Relaxed surfaces of Sc11Mg9Ni4 (Cmmm)

Miller indices refer to the conventional cell with roughly a = 14.1 Å, b = 21.1 Å, c = 3.3 Å. A slab's termination, or an adsorbate's site, needn't be the most stable one. Unless it was free, the lattice is the bulk crystal's, which may come from another functional.

A (010) slab (9 Mg, 4 Ni and 11 Sc atoms, net moment 1 μB), relaxed in RPBE with the first 14 atoms held:
24
Lattice="3.3916 0 0 0 14.263 0 0 0 23.9256" pbc="T T F"
Sc 0 3.3 6.259
Sc 0 10.963 6.259
Sc 0 7.132 6.488
Sc 0 0 7.073
Ni 1.696 2.063 7.67
Ni 1.696 12.2 7.67
Mg 1.696 5.008 8.153
Mg 1.696 9.255 8.153
Mg 1.696 0 9.746
Sc 0 2.664 9.746
Sc 0 7.132 9.746
Sc 0 11.599 9.746
Mg 1.696 5.003 11.271
Mg 1.696 9.26 11.271
Ni 1.696 2.077 11.856
Ni 1.696 12.186 11.856
Sc 0 0 12.512
Sc 0 7.132 13.061
Sc 0 3.462 13.231
Sc 0 10.801 13.231
Mg 1.696 1.542 14.983
Mg 1.696 12.721 14.983
Mg 1.696 5.387 15.19
Mg 1.696 8.876 15.19

A (010) slab with C added as an adsorbate (1 C, 18 Mg, 8 Ni and 22 Sc atoms, net moment 1 μB), relaxed in RPBE with the first 32 atoms held:
49
Lattice="6.7832 0 0 0 14.263 0 0 0 23.9256" pbc="T T F"
Mg 1.696 5.395 6.223
Mg 5.087 5.395 6.223
Mg 1.696 8.869 6.223
Mg 5.087 8.869 6.223
Mg 1.696 1.541 6.452
Mg 5.087 1.541 6.452
Mg 1.696 12.722 6.452
Mg 5.087 12.722 6.452
Sc 0 3.476 8.186
Sc 3.392 3.476 8.186
Sc 0 10.787 8.186
Sc 3.392 10.787 8.186
Sc 0 7.132 8.36
Sc 3.392 7.132 8.36
Sc 0 0 8.929
Sc 3.392 0 8.929
Ni 1.696 2.085 9.548
Ni 5.087 2.085 9.548
Ni 1.696 12.178 9.548
Ni 5.087 12.178 9.548
Mg 1.696 5.003 10.154
Mg 5.087 5.003 10.154
Mg 1.696 9.26 10.154
Mg 5.087 9.26 10.154
Mg 1.696 0 11.679
Mg 5.087 0 11.679
Sc 0 2.664 11.679
Sc 3.392 2.664 11.679
Sc 0 7.132 11.679
Sc 3.392 7.132 11.679
Sc 0 11.599 11.679
Sc 3.392 11.599 11.679
Mg 5.087 9.293 13.132
Mg 1.696 9.268 13.232
Mg 5.087 5.028 13.355
Mg 1.696 5.057 13.38
Ni 5.088 12.15 13.73
Ni 1.696 1.96 13.763
Ni 5.088 1.976 13.759
Ni 1.695 12.104 13.76
Sc 0.001 14.125 14.351
Sc 3.391 14.124 14.351
Sc 3.547 7.453 15.064
Sc 6.628 7.453 15.063
Sc 3.388 3.15 15.168
Sc 0.003 3.15 15.169
Sc 3.527 10.682 15.236
Sc 6.648 10.683 15.235
C 5.087 8.959 15.408

A (010) slab (18 Mg, 8 Ni and 22 Sc atoms, net moment 2.1 μB), relaxed in RPBE with the first 32 atoms held:
48
Lattice="6.7832 0 0 0 14.263 0 0 0 23.9256" pbc="T T F"
Mg 1.696 5.395 6.223
Mg 5.087 5.395 6.223
Mg 1.696 8.869 6.223
Mg 5.087 8.869 6.223
Mg 1.696 1.541 6.452
Mg 5.087 1.541 6.452
Mg 1.696 12.722 6.452
Mg 5.087 12.722 6.452
Sc 0 3.476 8.186
Sc 3.392 3.476 8.186
Sc 0 10.787 8.186
Sc 3.392 10.787 8.186
Sc 0 7.132 8.36
Sc 3.392 7.132 8.36
Sc 0 0 8.929
Sc 3.392 0 8.929
Ni 1.696 2.085 9.548
Ni 5.087 2.085 9.548
Ni 1.696 12.178 9.548
Ni 5.087 12.178 9.548
Mg 1.696 5.003 10.154
Mg 5.087 5.003 10.154
Mg 1.696 9.26 10.154
Mg 5.087 9.26 10.154
Mg 1.696 0 11.679
Mg 5.087 0 11.679
Sc 0 2.664 11.679
Sc 3.392 2.664 11.679
Sc 0 7.132 11.679
Sc 3.392 7.132 11.679
Sc 0 11.599 11.679
Sc 3.392 11.599 11.679
Mg 1.696 5.006 13.276
Mg 5.087 5.007 13.276
Mg 1.696 9.257 13.272
Mg 5.087 9.258 13.272
Ni 1.696 2.065 13.757
Ni 5.088 2.065 13.757
Ni 1.695 12.195 13.754
Ni 5.088 12.195 13.755
Sc 0 -0.001 14.347
Sc 3.392 14.261 14.347
Sc 0 7.135 14.939
Sc 3.392 7.135 14.94
Sc 0 3.297 15.17
Sc 3.392 3.297 15.17
Sc 0 10.962 15.168
Sc 3.392 10.962 15.169

A (010) slab with H added as an adsorbate (1 H, 18 Mg, 8 Ni and 22 Sc atoms, net moment 1.6 μB), relaxed in RPBE with the first 32 atoms held:
49
Lattice="6.7832 0 0 0 14.263 0 0 0 23.9256" pbc="T T F"
Mg 1.696 5.395 6.223
Mg 5.087 5.395 6.223
Mg 1.696 8.869 6.223
Mg 5.087 8.869 6.223
Mg 1.696 1.541 6.452
Mg 5.087 1.541 6.452
Mg 1.696 12.722 6.452
Mg 5.087 12.722 6.452
Sc 0 3.476 8.186
Sc 3.392 3.476 8.186
Sc 0 10.787 8.186
Sc 3.392 10.787 8.186
Sc 0 7.132 8.36
Sc 3.392 7.132 8.36
Sc 0 0 8.929
Sc 3.392 0 8.929
Ni 1.696 2.085 9.548
Ni 5.087 2.085 9.548
Ni 1.696 12.178 9.548
Ni 5.087 12.178 9.548
Mg 1.696 5.003 10.154
Mg 5.087 5.003 10.154
Mg 1.696 9.26 10.154
Mg 5.087 9.26 10.154
Mg 1.696 0 11.679
Mg 5.087 0 11.679
Sc 0 2.664 11.679
Sc 3.392 2.664 11.679
Sc 0 7.132 11.679
Sc 3.392 7.132 11.679
Sc 0 11.599 11.679
Sc 3.392 11.599 11.679
Mg 1.696 5.033 13.316
Mg 5.087 4.985 13.261
Mg 1.696 9.23 13.316
Mg 5.087 9.278 13.261
Ni 1.696 2.062 13.75
Ni 1.696 12.201 13.75
Ni 5.087 2.057 13.75
Ni 5.087 12.206 13.75
Sc 0.002 0 14.346
Sc 3.39 0 14.346
Sc 3.49 7.132 15.039
Sc 6.685 7.132 15.039
Sc 0.001 3.274 15.163
Sc 3.39 3.274 15.163
Sc 0.001 10.989 15.163
Sc 3.39 10.989 15.163
H 5.087 7.132 16.227

A (010) slab with H added as an adsorbate (1 H, 18 Mg, 8 Ni and 22 Sc atoms, net moment 2.1 μB), relaxed in RPBE with the first 32 atoms held:
49
Lattice="6.7832 0 0 0 14.263 0 0 0 23.9256" pbc="T T F"
Mg 1.696 5.395 6.223
Mg 5.087 5.395 6.223
Mg 1.696 8.869 6.223
Mg 5.087 8.869 6.223
Mg 1.696 1.541 6.452
Mg 5.087 1.541 6.452
Mg 1.696 12.722 6.452
Mg 5.087 12.722 6.452
Sc 0 3.476 8.186
Sc 3.392 3.476 8.186
Sc 0 10.787 8.186
Sc 3.392 10.787 8.186
Sc 0 7.132 8.36
Sc 3.392 7.132 8.36
Sc 0 0 8.929
Sc 3.392 0 8.929
Ni 1.696 2.085 9.548
Ni 5.087 2.085 9.548
Ni 1.696 12.178 9.548
Ni 5.087 12.178 9.548
Mg 1.696 5.003 10.154
Mg 5.087 5.003 10.154
Mg 1.696 9.26 10.154
Mg 5.087 9.26 10.154
Mg 1.696 0 11.679
Mg 5.087 0 11.679
Sc 0 2.664 11.679
Sc 3.392 2.664 11.679
Sc 0 7.132 11.679
Sc 3.392 7.132 11.679
Sc 0 11.599 11.679
Sc 3.392 11.599 11.679
Mg 1.696 5.009 13.282
Mg 5.087 5.008 13.278
Mg 1.696 9.259 13.272
Mg 5.087 9.255 13.261
Ni 1.696 2.067 13.757
Ni 5.087 2.074 13.755
Ni 1.696 12.192 13.766
Ni 5.087 12.178 13.759
Sc 3.411 0.009 14.328
Sc 6.764 0.009 14.328
Sc 3.399 7.153 14.941
Sc 6.776 7.153 14.941
Sc 3.393 3.291 15.173
Sc 6.782 3.291 15.173
Sc 3.407 10.938 15.163
Sc 6.767 10.938 15.163
H 1.696 12.606 15.372

A (010) slab with O added as an adsorbate (18 Mg, 8 Ni, 1 O and 22 Sc atoms, net moment 1 μB), relaxed in RPBE with the first 24 atoms held:
49
Lattice="6.7832 0 0 0 14.263 0 0 0 23.9256" pbc="T T F"
Mg 1.696 5.395 6.223
Mg 5.087 5.395 6.223
Mg 1.696 8.869 6.223
Mg 5.087 8.869 6.223
Mg 1.696 1.541 6.452
Mg 5.087 1.541 6.452
Mg 1.696 12.722 6.452
Mg 5.087 12.722 6.452
Sc 0 3.476 8.186
Sc 3.392 3.476 8.186
Sc 0 10.787 8.186
Sc 3.392 10.787 8.186
Sc 0 7.132 8.36
Sc 3.392 7.132 8.36
Sc 0 0 8.929
Sc 3.392 0 8.929
Ni 1.696 2.085 9.548
Ni 5.087 2.085 9.548
Ni 1.696 12.178 9.548
Ni 5.087 12.178 9.548
Mg 1.696 5.003 10.154
Mg 5.087 5.003 10.154
Mg 1.696 9.26 10.154
Mg 5.087 9.26 10.154
Mg 1.696 0 11.618
Mg 5.087 0 11.622
Sc 0.004 2.676 11.638
Sc 3.388 2.676 11.638
Sc 0.004 11.587 11.638
Sc 3.388 11.587 11.638
Sc 3.419 7.132 11.746
Sc 6.756 7.132 11.746
Mg 5.087 4.945 13.249
Mg 5.087 9.318 13.249
Mg 1.696 5.017 13.347
Mg 1.696 9.246 13.347
Ni 1.696 2.06 13.711
Ni 5.087 2.068 13.73
Ni 1.696 12.203 13.711
Ni 5.087 12.195 13.73
Sc 0.002 0 14.285
Sc 3.389 0 14.285
Sc 3.489 7.132 15.147
Sc 6.685 7.132 15.147
Sc 0.022 3.207 15.168
Sc 3.37 3.207 15.168
Sc 0.022 11.056 15.168
Sc 3.37 11.056 15.168
O 5.087 7.132 16.165

A (010) slab with O2H added as an adsorbate (1 H, 18 Mg, 8 Ni, 2 O and 22 Sc atoms, net moment 1.8 μB), relaxed in RPBE with the first 24 atoms held:
51
Lattice="6.7832 0 0 0 14.263 0 0 0 23.9256" pbc="T T F"
Sc 0 3.3 6.259
Sc 3.392 3.3 6.259
Sc 0 10.963 6.259
Sc 3.392 10.963 6.259
Sc 0 7.132 6.488
Sc 3.392 7.132 6.488
Sc 0 0 7.073
Sc 3.392 0 7.073
Ni 1.696 2.063 7.67
Ni 5.087 2.063 7.67
Ni 1.696 12.2 7.67
Ni 5.087 12.2 7.67
Mg 1.696 5.008 8.153
Mg 5.087 5.008 8.153
Mg 1.696 9.255 8.153
Mg 5.087 9.255 8.153
Mg 1.696 0 9.746
Mg 5.087 0 9.746
Sc 0 2.664 9.746
Sc 3.392 2.664 9.746
Sc 0 7.132 9.746
Sc 3.392 7.132 9.746
Sc 0 11.599 9.746
Sc 3.392 11.599 9.746
Mg 1.661 5.029 11.267
Mg 5.123 5.01 11.305
Mg 1.688 9.234 11.264
Mg 5.105 9.242 11.252
Ni 1.681 12.203 11.801
Ni 5.104 12.212 11.814
Ni 1.569 2.117 11.89
Ni 5.198 2.105 11.948
Sc 3.405 0.038 12.447
Sc 0.002 14.252 12.501
Sc 3.437 7.252 13.043
Sc 3.333 3.409 13.131
Sc 6.779 10.813 13.186
Sc 3.391 10.859 13.152
Sc 0.029 7.057 13.279
Sc 0.011 3.637 13.549
O 0.078 5.518 14.578
Mg 1.787 1.378 14.854
Mg 5.057 1.401 14.875
Mg 1.685 12.625 15.004
Mg 5.087 12.644 15.002
Mg 4.95 5.397 15.215
Mg 1.985 5.551 15.168
Mg 1.75 9.075 15.169
Mg 5.057 9.071 15.2
O 5.531 3.321 15.517
H 6.19 3.29 16.238

A (110) slab (9 Mg, 4 Ni and 11 Sc atoms, net moment 2.5 μB), relaxed in r2SCAN with the first 9 atoms held:
24
Lattice="3.3328 0 0 0 12.6892 0 0 0 26.5007" pbc="T T F"
Sc 0 8.738 11.331
Ni 1.666 6.816 11.717
Mg 1.666 3.918 12.258
Ni 1.666 1.02 12.8
Sc 0 11.787 13.185
Sc 0 6.176 13.767
Mg 1.666 9.031 13.862
Sc 0 2.46 14.44
Ni 1.666 4.526 15.143
Sc 0 3.42 7.766
Mg 1.666 0.705 8.168
Sc 0 10.531 8.273
Mg 1.666 7.804 8.804
Ni 1.666 3.307 9.49
Sc 0 5.454 10.214
Mg 1.666 11.548 10.651
Sc 0 1.652 10.843
Mg 1.666 12.637 15.626
Sc 0 10.068 16.239
Mg 1.666 7.41 16.376
Sc 0 4.84 16.915
Mg 1.666 2.275 17.398
Sc 0 12.408 18.32
Mg 1.666 9.687 18.762

A (151) slab (36 Mg, 16 Ni and 44 Sc atoms, net moment 13 μB), relaxed in r2SCAN:
96
Lattice="14.3333 0 0 -5.3874 13.4518 0 0 0 24.8152" pbc="T T F"
Sc -0.019 10.943 7.639
Mg 2.986 11.195 7.742
Mg -1.384 7.981 7.787
Ni 1.024 13.248 7.931
Sc 8.846 0.822 7.991
Ni 10.801 2.642 8.048
Sc 1.953 8.198 7.981
Mg 0.263 5.54 8.267
Mg 11.941 0.162 8.444
Sc -0.935 2.737 8.366
Mg 5.132 7.639 8.442
Sc 11.25 5.272 8.451
Sc 5.927 10.606 8.544
Mg 8.377 3.8 8.598
Mg 2.277 2.228 8.823
Sc 3.471 5.156 8.775
Sc 5.718 2.235 9.062
Mg 8.857 9.757 9.133
Sc -4.626 12.937 9.104
Mg -1.462 13.069 9.318
Ni 5.912 4.943 9.52
Sc 7.969 6.752 9.558
Ni 10.636 7.583 9.569
Sc -2.539 9.98 9.702
Sc 1.49 12.515 10.102
Ni 7.92 1.451 10.259
Ni 12.637 4.139 10.279
Mg 0.364 9.464 10.349
Sc 10.55 2.325 10.407
Sc 3.541 9.59 10.445
Mg 4.495 12.592 10.394
Sc -1.47 6.791 10.763
Mg 1.86 6.938 10.838
Sc 0.823 4.101 10.872
Sc 7.432 11.985 11.003
Mg 13.634 1.504 11.086
Mg 6.587 9.075 11.128
Mg 10.063 5.294 11.196
Sc 5.026 6.51 11.306
Mg 3.993 3.631 11.363
Sc 7.26 3.814 11.491
Sc 2.332 0.935 11.691
Sc 9.598 8.275 11.901
Mg -4.023 11.424 11.851
Mg 5.471 1.061 11.967
Ni -2.104 9.114 12.001
Ni 7.525 6.461 12.055
Sc -1.033 11.444 12.201
Sc 8.429 0.562 12.614
Ni 9.501 2.891 12.814
Ni -0.129 5.545 12.76
Mg 1.925 10.944 12.849
Sc 12.132 3.73 12.915
Mg 11.419 0.581 12.964
Sc 5.064 11.07 13.124
Sc 0.137 8.191 13.324
Sc 2.37 5.496 13.51
Mg 3.404 8.374 13.452
Mg -2.666 6.711 13.619
Mg 0.809 2.93 13.687
Mg 8.095 10.501 13.729
Sc 14.298 0.02 13.812
Sc 6.573 7.904 13.943
Mg 5.536 5.068 13.977
Sc 8.866 5.214 14.052
Sc 3.855 2.415 14.37
Sc -3.154 9.681 14.409
Mg -2.486 12.865 14.421
Mg 7.032 2.542 14.467
Ni 9.093 7.866 14.537
Ni -0.524 10.554 14.556
Sc 0.519 12.943 14.714
Sc 9.935 2.025 15.113
Ni 11.094 4.422 15.246
Sc -0.573 5.254 15.257
Ni 1.484 7.063 15.295
Mg 3.47 12.388 15.497
Mg 12.872 2.249 15.682
Sc 6.635 12.52 15.711
Sc 1.678 9.771 15.753
Sc 3.925 6.849 16.041
Mg 5.119 9.777 15.993
Mg -0.981 8.206 16.217
Sc 1.469 1.399 16.272
Mg 2.264 4.367 16.373
Sc 10.479 6.734 16.364
Sc 8.331 9.268 16.449
Mg -4.545 11.843 16.371
Mg 7.133 6.465 16.549
Sc 5.443 3.807 16.834
Ni -3.405 9.363 16.767
Sc -1.45 11.184 16.825
Ni 0.985 12.209 16.884
Mg 8.78 4.025 17.028
Mg 4.41 0.811 17.073
Sc 7.416 1.062 17.176

A (100) slab (18 Mg, 8 Ni and 22 Sc atoms, net moment 3.7 μB), relaxed in r2SCAN:
48
Lattice="3.3328 0 0 0 21.0996 0 0 0 28.8495" pbc="T T F"
Sc 0 7.453 7.561
Sc 0 13.646 7.561
Sc 0 10.55 8.452
Mg 1.666 1.883 8.654
Mg 1.666 19.216 8.654
Ni 1.666 8.476 8.995
Ni 1.666 12.623 8.995
Mg 1.666 5.447 9.329
Mg 1.666 15.652 9.329
Sc 0 0 10.539
Sc 0 3.246 10.919
Sc 0 17.854 10.919
Sc 0 7.854 11.03
Mg 1.666 10.55 11.04
Sc 0 13.246 11.03
Mg 1.666 5.44 12.422
Mg 1.666 15.66 12.422
Mg 1.666 1.469 12.86
Mg 1.666 19.631 12.86
Ni 1.666 8.466 13.074
Ni 1.666 12.634 13.074
Sc 0 10.55 13.634
Sc 0 3.48 14.422
Sc 0 7.07 14.427
Sc 0 14.029 14.427
Sc 0 17.62 14.422
Sc 0 0 15.216
Ni 1.666 2.084 15.776
Ni 1.666 19.015 15.776
Mg 1.666 9.081 15.99
Mg 1.666 12.018 15.99
Mg 1.666 5.11 16.427
Mg 1.666 15.99 16.427
Mg 1.666 0 17.809
Sc 0 2.696 17.82
Sc 0 18.403 17.82
Sc 0 7.304 17.931
Sc 0 13.795 17.931
Sc 0 10.55 18.311
Mg 1.666 5.103 19.52
Mg 1.666 15.997 19.52
Ni 1.666 2.073 19.855
Ni 1.666 19.026 19.855
Mg 1.666 8.667 20.195
Mg 1.666 12.433 20.195
Sc 0 0 20.397
Sc 0 3.096 21.289
Sc 0 18.003 21.289

A (421) slab (45 Mg, 20 Ni and 55 Sc atoms, net moment 13.3 μB), relaxed in r2SCAN with the first 44 atoms held:
120
Lattice="13.1195 0 0 2.154 16.0106 0 0 0 26.526" pbc="T T F"
Mg 4.808 0.458 11.228
Mg 12.232 8.318 11.287
Sc 1.719 1.575 11.434
Sc 9.438 9.502 11.537
Ni 9.495 6.93 11.596
Sc 6.41 13.375 11.554
Sc 11.587 0.074 11.664
Sc 11.514 5.111 11.659
Mg 3.489 14.63 11.693
Ni 12.556 2.622 11.995
Mg 6.614 10.261 12.171
Sc 3.847 11.62 12.267
Mg 14.2 12.98 12.363
Ni 6.104 4.608 12.539
Mg 4.205 8.611 12.841
Ni 9.165 0.3 12.938
Sc 7.146 2.119 12.875
Sc 7.073 7.156 12.87
Sc 14.404 9.865 12.98
Sc 11.376 13.739 12.997
Sc 3.821 5.655 13.099
Mg 8.583 14.923 13.247
Mg 13.852 6.772 13.306
Mg 8.907 4.713 13.447
Mg 3.961 2.654 13.588
Mg 11.385 10.513 13.647
Sc 0.873 3.77 13.795
Sc 8.591 11.697 13.897
Sc 5.563 15.57 13.914
Sc 10.741 2.269 14.024
Sc 10.667 7.306 14.02
Ni 8.648 9.126 13.956
Mg 0.488 0.814 14.053
Ni 11.71 4.817 14.355
Mg 5.768 12.456 14.531
Sc 3.001 13.816 14.627
Mg 13.353 15.175 14.723
Ni 5.257 6.803 14.9
Sc 6.299 4.314 15.235
Sc 6.226 9.351 15.231
Mg 3.359 10.806 15.202
Ni 8.319 2.495 15.299
Sc 13.558 12.061 15.34
Sc 10.53 15.934 15.358
Mg 8.451 5.712 7.49
Sc 5.661 7.496 7.538
Mg 2.894 8.839 7.624
Mg 5.847 4.364 7.981
Ni 7.855 0.069 8.215
Sc 3.081 5.756 8.252
Sc 5.563 1.3 8.4
Sc 8.648 2.667 8.356
Sc 12.983 9.158 8.445
Sc 11.004 13.605 8.392
Ni 12.849 11.722 8.473
Mg 2.427 2.583 8.566
Mg 10.272 10.468 8.551
Mg 10.557 0.216 8.761
Mg 12.992 5.909 8.81
Mg 7.83 14.286 8.84
Sc 4.738 15.552 9.117
Sc 7.275 11.093 9.235
Mg 4.458 12.446 9.246
Ni 10.286 4.635 9.293
Sc 10.34 7.238 9.286
Sc 14.504 13.833 9.413
Sc 12.329 2.824 9.48
Ni 0.243 0.357 9.739
Mg 7.523 8.06 9.802
Sc 4.709 9.41 9.941
Mg 1.926 10.803 9.904
Ni 6.918 2.426 10.184
Mg 5.083 6.463 10.448
Sc 7.924 4.949 10.518
Sc 2.062 7.696 10.527
Ni 12.176 14.08 10.583
Sc 10.11 15.921 10.587
Sc 4.657 3.507 10.67
Sc 12.194 11.477 10.709
Mg 1.589 4.601 10.902
Mg 9.388 12.691 10.914
Mg 9.748 2.517 11.135
Sc 2.957 7.815 15.485
Mg 5.651 1.178 15.606
Mg 8.056 6.936 15.742
Mg 13.011 8.908 15.698
Mg 3.087 4.803 15.946
Mg 10.559 12.721 15.974
Sc 2.635 1.722 16.199
Sc 13.138 5.873 16.215
Sc 7.766 13.972 16.176
Mg 12.714 2.897 16.347
Sc 9.855 4.474 16.297
Sc 9.856 9.508 16.303
Ni 7.811 11.357 16.313
Ni 10.841 6.95 16.694
Mg 4.916 14.577 16.939
Sc 0.108 0.004 17.138
Ni 4.461 9.089 17.145
Mg 10.371 1.348 17.197
Ni 7.376 4.917 17.416
Sc 5.415 6.651 17.423
Sc 5.481 11.592 17.489
Mg 2.385 12.907 17.593
Sc 12.661 14.243 17.579
Sc 7.576 2.366 17.703
Sc 2.117 9.791 17.815
Mg 4.808 3.531 18.012
Mg 12.137 11.043 18.028
Mg 7.261 9.188 18.13
Mg 2.22 6.692 18.339
Mg 9.619 15.068 18.316
Sc 4.635 0.34 18.424
Sc 1.629 3.433 18.44
Ni 7.109 13.764 18.401
Sc 9.093 6.626 18.528
Sc 12.173 7.972 18.508
Sc 8.969 11.839 18.484
Mg 11.772 4.76 18.706
Ni 9.916 9.246 18.668

A (401) slab (45 Mg, 20 Ni and 55 Sc atoms, net moment 14.5 μB), relaxed in r2SCAN with the first 40 atoms held:
120
Lattice="14.3333 0 0 -1.1967 14.2833 0 0 0 26.4174" pbc="T T F"
Sc 1.55 1.685 11.083
Sc 7.442 2.933 11.135
Sc 13.538 3.842 11.083
Sc 10.117 6.988 11.083
Sc 2.301 7.661 11.135
Sc 6.119 10.665 11.083
Sc 2.699 13.811 11.083
Mg 4.47 2.648 11.328
Mg 10.386 3.696 11.258
Mg 2.265 4.676 11.328
Ni 11.459 9.344 11.287
Mg 2.816 10.659 11.258
Ni 8.355 12.199 11.287
Sc 5.277 5.738 11.702
Mg 7.343 7.984 12.294
Sc 9.409 10.231 12.886
Ni 6.332 3.769 13.3
Mg 11.87 5.31 13.33
Ni 3.228 6.624 13.3
Mg 12.421 11.293 13.259
Mg 4.3 12.272 13.33
Mg 10.216 13.321 13.259
Sc 0 0 13.505
Sc 11.988 2.157 13.505
Sc 8.567 5.303 13.505
Sc 12.385 8.308 13.452
Sc 4.569 8.98 13.505
Sc 1.149 12.126 13.505
Sc 7.245 13.036 13.452
Sc 5.892 1.248 13.557
Sc 0.751 5.976 13.557
Mg 8.837 2.011 13.68
Ni 9.909 7.659 13.709
Mg 1.267 8.974 13.68
Ni 6.805 10.514 13.709
Mg 2.92 0.963 13.75
Mg 0.715 2.99 13.75
Sc 3.727 4.053 14.124
Mg 5.793 6.299 14.716
Sc 7.859 8.545 15.308
Mg 10.512 11.43 7.64
Sc 12.533 13.627 8.276
Mg 2.464 0.348 8.385
Mg 0.142 2.484 8.385
Mg 8.521 1.449 8.518
Mg 0.732 8.613 8.518
Sc 3.065 3.332 8.613
Sc 11.456 2.145 8.681
Sc 1.181 11.595 8.681
Sc 5.421 1.229 8.795
Sc 8.997 4.711 8.758
Sc 0.772 5.505 8.795
Mg 11.918 5.452 8.811
Ni 9.625 7.19 8.759
Sc 3.944 9.359 8.758
Ni 6.361 10.191 8.759
Mg 4.438 12.332 8.811
Mg 5.989 4.309 8.859
Mg 3.794 6.328 8.859
Sc 11.823 8.731 8.851
Sc 7.714 12.51 8.851
Ni 12.989 11.119 8.965
Ni 9.996 13.872 8.965
Sc 6.85 7.448 9.334
Mg 8.915 9.693 9.746
Sc 10.969 11.927 10.52
Ni 7.84 5.478 10.823
Ni 4.804 8.27 10.823
Mg 12.946 0.758 10.872
Mg 13.439 6.981 10.931
Mg -0.326 12.964 10.872
Mg 5.834 13.975 10.931
Sc 9.98 0.464 11.04
Sc -0.371 9.984 11.04
Ni 4.778 2.06 15.736
Mg 10.288 3.669 15.743
Ni 1.654 4.933 15.736
Mg 10.881 9.645 15.682
Mg 2.798 10.558 15.743
Mg 8.703 11.648 15.682
Sc 7.018 3.573 15.853
Sc 13.469 4.307 15.927
Sc 10.784 6.664 15.914
Sc 2.975 7.292 15.853
Sc 5.74 11.302 15.914
Sc 3.167 13.781 15.927
Sc 10.43 0.554 16.011
Sc -0.319 10.44 16.011
Sc 11.594 12.607 16.039
Mg 7.294 0.303 16.106
Mg -0.307 7.294 16.106
Mg 13.496 1.315 16.187
Ni 8.308 5.995 16.19
Ni 5.281 8.78 16.19
Mg 0.184 13.558 16.187
Sc 2.196 2.388 16.495
Mg 4.249 4.62 17.179
Sc 6.299 6.849 17.691
Ni 3.179 0.315 17.922
Ni 0.049 3.194 17.922
Sc 5.332 1.814 18.17
Mg 8.625 1.973 18.231
Ni 6.774 4.116 18.161
Sc 1.363 5.465 18.17
Ni 3.536 7.094 18.161
Mg 9.355 7.983 18.2
Mg 1.246 8.759 18.231
Sc 12.384 8.844 18.231
Mg 7.174 9.989 18.2
Sc 7.779 13.079 18.231
Sc 11.905 2.728 18.301
Sc 9.185 4.934 18.259
Sc 4.15 9.565 18.259
Sc 1.724 12.091 18.301
Sc 10.101 10.983 18.426
Mg 12.436 5.697 18.475
Mg 4.639 12.868 18.475
Mg 13.04 11.905 18.686
Mg 10.775 13.988 18.686
Sc 0.829 0.901 18.851

A (351) slab (45 Mg, 20 Ni and 55 Sc atoms, net moment 7.4 μB), relaxed in r2SCAN:
120
Lattice="13.1195 0 0 -5.0392 16.536 0 0 0 26.1473" pbc="T T F"
Mg 6.699 4.987 7.603
Mg 10.107 8.138 7.701
Sc -2.711 16.411 7.672
Mg 5.332 10.536 7.8
Sc 1.593 4.77 8.04
Sc 4.491 7.406 8.345
Mg -3.749 13.36 8.347
Sc 9.704 0.995 8.437
Sc 9.648 5.03 8.41
Sc 5.883 1.994 8.54
Mg 2.016 15.659 8.639
Mg -0.201 2.067 8.671
Sc 0.044 8.812 8.707
Ni 0.678 11.366 8.664
Ni 4.645 14.929 8.732
Ni 8.248 3.068 8.882
Sc 2.991 12.758 8.852
Sc -0.515 13.838 9.039
Ni -0.721 16.483 8.974
Sc 8.232 10.422 9.1
Mg 4.29 4.585 9.249
Mg 2.783 9.718 9.325
Sc 7.244 15.573 9.316
Mg 7.515 7.343 9.484
Mg -1.943 11.021 9.538
Mg -0.878 5.952 9.567
Mg 6.127 12.761 9.812
Sc 2.862 1.968 9.867
Sc 2.129 6.706 10.297
Sc 10.636 3.098 10.647
Sc 10.28 8.013 10.629
Sc 5.561 9.715 10.618
Mg -2.825 15.536 10.561
Ni 10.816 0.497 10.708
Sc 7.053 4.359 10.692
Ni 1.527 13.765 10.698
Ni 9.534 5.563 10.842
Mg 7.957 1.381 10.901
Ni 5.194 2.383 10.933
Mg 0.741 3.985 11.015
Sc 0.789 11.298 11.001
Sc 3.997 15.02 11.045
Sc 0.335 16.18 11.243
Sc 9.013 12.714 11.28
Mg 5.089 6.789 11.386
Sc 0.018 1.086 11.736
Mg 3.667 11.935 11.735
Mg -0.059 8.273 11.826
Mg 8.277 9.743 12.096
Mg -1.147 13.425 12.064
Sc 3.775 4.143 12.171
Mg 6.927 14.92 12.336
Sc 2.989 8.947 12.489
Sc -1.595 5.499 12.699
Mg 3.093 1.241 12.831
Sc 7.919 6.69 12.852
Sc -2.029 10.37 12.878
Ni 11.713 2.806 13.003
Ni 2.421 16.05 12.984
Mg 8.907 3.722 13.074
Ni 6.101 4.638 13.144
Sc 6.387 11.99 13.074
Ni 10.353 7.93 13.163
Sc 9.894 0.753 13.295
Mg 1.601 6.202 13.317
Sc 1.684 13.61 13.269
Sc 6.289 1.944 13.448
Sc -3.334 15.033 13.658
Mg 5.847 9.059 13.811
Sc 0.919 3.3 13.976
Mg 0.802 10.554 14.084
Mg 4.497 14.237 14.051
Mg -0.286 15.707 14.321
Sc 4.676 6.358 14.411
Mg 9.108 12.045 14.413
Mg 12.725 0.655 14.762
Sc -0.681 7.799 14.904
Sc 3.761 11.265 14.867
Mg 3.953 3.459 15.132
Sc 8.777 8.96 15.103
Sc -1.134 12.682 15.146
Ni -0.501 5.061 15.215
Mg 9.856 6.063 15.246
Ni 8.28 1.88 15.305
Ni 6.997 6.947 15.439
Ni -1.872 10.214 15.449
Sc 10.76 3.084 15.455
Sc 7.177 4.345 15.5
Sc 7.213 14.264 15.529
Sc 2.494 15.967 15.518
Mg 2.48 8.443 15.586
Sc 2.565 0.737 15.85
Sc 1.832 5.476 16.28
Mg 6.647 11.218 16.335
Mg 5.572 1.492 16.581
Mg 1.598 12.958 16.609
Mg 10.298 0.101 16.663
Sc 5.53 8.407 16.831
Mg -3.128 14.262 16.822
Mg 0.404 2.859 16.899
Sc 4.543 13.557 17.047
Sc 0.17 10.142 17.109
Ni 0.376 7.497 17.173
Ni 9.565 4.375 17.265
Sc -3.336 11.222 17.296
Ni 8.129 9.051 17.415
Sc -0.39 15.167 17.44
Mg 4.895 5.376 17.476
Mg -2.362 8.321 17.508
Ni -1.023 12.613 17.483
Sc -1.189 5.449 17.608
Sc 8.166 2.414 17.737
Sc 8.11 6.448 17.711
Sc 0.203 0.037 17.802
Mg 3.403 10.62 17.801
Sc 3.101 2.673 18.107
Mg 7.443 13.443 18.347
Mg 2.667 15.842 18.446
Mg 11.115 2.457 18.544
Sc 2.366 7.569 18.475
